Relaxed structures: P63/mmc TaS2(0001) on I-42d CuPN2(100)

7 cells of TaS2(0001) on 2 of CuPN2(100), with [5-4-10] along [011]; the film is strained by +1.3% and +0.7% in the plane and −0.9% along its normal. The learned potential PET-MAD placed the film on the substrate, for up to three pairs of terminations. DFT then relaxed up to 6 Å on each side of the interface, with the rest of the substrate held and the rest of the film rigid, and the same atoms of each slab alone.

The interface (32 Cu, 64 N, 32 P, 28 S and 14 Ta atoms), relaxed in r2SCAN+rVV10:
170
Lattice="4.4501 7.6672 0 -4.45 7.6672 0 0 0 43.2" pbc="T T F"
P 0.564 3.765 7.18
P 0.564 11.432 7.18
N -0.601 2.812 7.803
Cu -0.632 8.522 7.813
Cu 3.818 8.522 7.813
N -0.601 10.479 7.803
N 0.882 5.031 8.218
N -2.887 8.45 8.2
N 1.563 8.45 8.2
N 0.882 12.699 8.218
Cu -1.947 3.93 8.536
Cu -1.947 11.597 8.536
N -1.035 6.768 8.711
N 3.415 6.768 8.711
Cu 0.781 2.259 9.165
Cu 0.781 9.926 9.165
P 0.062 5.788 9.399
P -2.238 7.639 9.425
P 2.212 7.639 9.425
P 0.062 13.455 9.399
N -3.289 6.663 10.279
N 1.161 6.663 10.279
N -0.732 4.751 10.438
N -0.732 12.418 10.438
N -1.463 8.616 10.55
N 2.987 8.616 10.55
N 1.139 2.889 10.926
N 1.139 10.556 10.926
Cu 0.006 0.046 11.592
P -0.001 3.833 11.583
Cu -2.168 5.669 11.609
Cu 2.282 5.669 11.609
Cu 0.006 7.713 11.592
P -2.194 9.585 11.605
P 2.256 9.585 11.605
P -0.001 11.5 11.583
N -1.103 2.889 12.383
N -1.103 10.556 12.383
N 0.736 4.792 12.72
N -2.961 8.626 12.72
N 1.489 8.626 12.72
N 0.736 12.459 12.72
N -1.112 6.709 13.097
N 3.337 6.709 13.097
Cu 0 1.917 13.832
Cu -2.225 3.834 13.832
Cu 2.225 3.834 13.832
P 0 5.75 13.832
P -2.225 7.667 13.832
P 2.225 7.667 13.832
Cu 0 9.584 13.832
P 0 13.418 13.832
N -3.338 6.709 14.568
N 1.112 6.709 14.568
N -0.736 4.792 14.945
N -1.489 8.626 14.945
N 2.961 8.626 14.945
N -0.736 12.459 14.945
N 1.113 2.875 15.322
N 1.112 10.542 15.322
Cu 0 0 16.057
P 0 3.834 16.057
Cu -2.225 5.75 16.057
Cu 2.225 5.75 16.057
Cu 0 7.667 16.057
P -2.225 9.584 16.057
P 2.225 9.584 16.057
P 0 11.501 16.057
N -1.113 2.875 16.793
N -1.113 10.542 16.793
N 0.736 4.792 17.17
N -2.961 8.626 17.17
N 1.489 8.626 17.17
N 0.736 12.459 17.17
N -1.112 6.709 17.547
N 3.337 6.709 17.547
Cu 0 1.917 18.282
Cu -2.225 3.834 18.282
Cu 2.225 3.834 18.282
P 0 5.75 18.282
P -2.225 7.667 18.282
P 2.225 7.667 18.282
Cu 0 9.584 18.282
P 0 13.418 18.282
N -3.338 6.709 19.018
N 1.112 6.709 19.018
N -0.736 4.792 19.395
N -1.489 8.626 19.395
N 2.961 8.626 19.395
N -0.736 12.459 19.395
N 1.105 2.865 19.744
N 1.117 10.535 19.75
Cu 0.011 0.034 20.507
P -0.006 3.813 20.506
Cu -2.269 5.712 20.532
Cu 0.039 7.781 20.518
P -2.231 9.591 20.534
P 2.225 9.581 20.537
P -0.006 11.473 20.52
Cu 2.225 5.751 20.558
N -1.108 2.872 21.245
N -1.131 10.551 21.226
N 0.739 4.788 21.596
N -3.001 8.655 21.645
N 1.506 8.654 21.634
N 0.759 12.434 21.617
N -1.105 6.768 21.829
N 3.391 6.786 21.926
Cu 2.295 4.01 22.644
Cu -2.125 3.862 22.716
P -0.019 5.842 22.684
P 2.182 7.634 22.727
P -2.2 7.661 22.703
P -0.016 13.433 22.744
N -3.288 6.677 23.437
N 1.102 6.702 23.388
Cu 0.019 1.81 23.479
N -0.811 4.944 23.764
N -1.41 8.457 23.846
N -0.847 12.555 23.77
N 2.952 8.408 23.965
N 1.378 2.916 24.052
N 1.548 10.836 24.406
P -1.782 9.781 24.618
Cu -2.29 5.633 24.817
P 2.613 9.775 24.759
Cu 0.497 4.339 24.97
Cu -0.203 11.357 25.021
S 1.147 4.369 27.039
S -2.033 5.481 27.02
S 3.72 6.524 26.979
S 0.499 7.652 26.986
S -2.64 8.759 27.003
S 3.011 9.748 26.989
S -0.115 10.95 27.163
Ta 0.524 2.514 28.542
Ta 2.406 7.889 28.542
Ta -0.114 5.853 28.57
Ta -3.33 6.923 28.568
Ta -0.763 9.028 28.61
Ta 1.825 11.328 28.596
Ta -1.412 12.47 28.601
S 3.034 9.777 30.021
S 1.118 4.323 30.081
S -2.028 5.468 30.101
S 3.718 6.555 30.143
S 0.529 7.636 30.132
S -2.688 8.752 30.105
S -0.128 10.927 30.093
S -0.106 0.713 33.04
S -0.742 3.999 33.04
S 1.801 6.189 33.04
S -1.377 7.285 33.04
S 1.166 9.475 33.04
S -2.013 10.571 33.04
S 0.53 12.761 33.04
Ta 0.534 2.537 34.574
Ta -0.102 5.823 34.574
Ta -3.281 6.918 34.574
Ta 2.441 8.014 34.574
Ta -0.738 9.109 34.574
Ta 1.805 11.3 34.574
Ta -1.373 12.395 34.574
S -0.104 0.711 36.125
S -0.739 3.997 36.125
S 1.804 6.188 36.125
S -1.375 7.283 36.125
S 1.168 9.474 36.125
S -2.011 10.569 36.125
S 0.532 12.76 36.125

The strained slab of P63/mmc TaS2(0001) alone (28 S and 14 Ta atoms), relaxed in r2SCAN+rVV10:
42
Lattice="4.4501 7.6672 0 -4.45 7.6672 0 0 0 22.4" pbc="T T F"
S 1.221 4.451 6.629
S -1.958 5.547 6.629
S 3.763 6.64 6.629
S 0.585 7.737 6.63
S -2.594 8.832 6.629
S 3.127 9.928 6.63
S -0.05 11.021 6.63
Ta 0.587 2.607 8.177
Ta -0.05 5.893 8.178
Ta -3.229 6.989 8.177
Ta 2.497 8.083 8.177
Ta -0.688 9.179 8.177
Ta 1.858 11.372 8.177
Ta -1.32 12.463 8.177
S 1.221 4.447 9.716
S -1.958 5.543 9.716
S 3.763 6.637 9.716
S 0.586 7.734 9.716
S -2.594 8.828 9.716
S 3.127 9.924 9.715
S -0.05 11.018 9.715
S -0.055 0.799 12.684
S -0.691 4.085 12.684
S 1.852 6.276 12.684
S -1.327 7.371 12.684
S 1.216 9.562 12.684
S -1.962 10.657 12.684
S 0.581 12.848 12.684
Ta 0.584 2.623 14.217
Ta -0.051 5.909 14.217
Ta -3.23 7.005 14.217
Ta 2.491 8.1 14.217
Ta -0.687 9.195 14.217
Ta 1.856 11.386 14.217
Ta -1.323 12.481 14.217
S -0.053 0.798 15.769
S -0.689 4.084 15.769
S 1.854 6.274 15.769
S -1.324 7.369 15.769
S 1.218 9.56 15.769
S -1.96 10.655 15.769
S 0.583 12.846 15.769
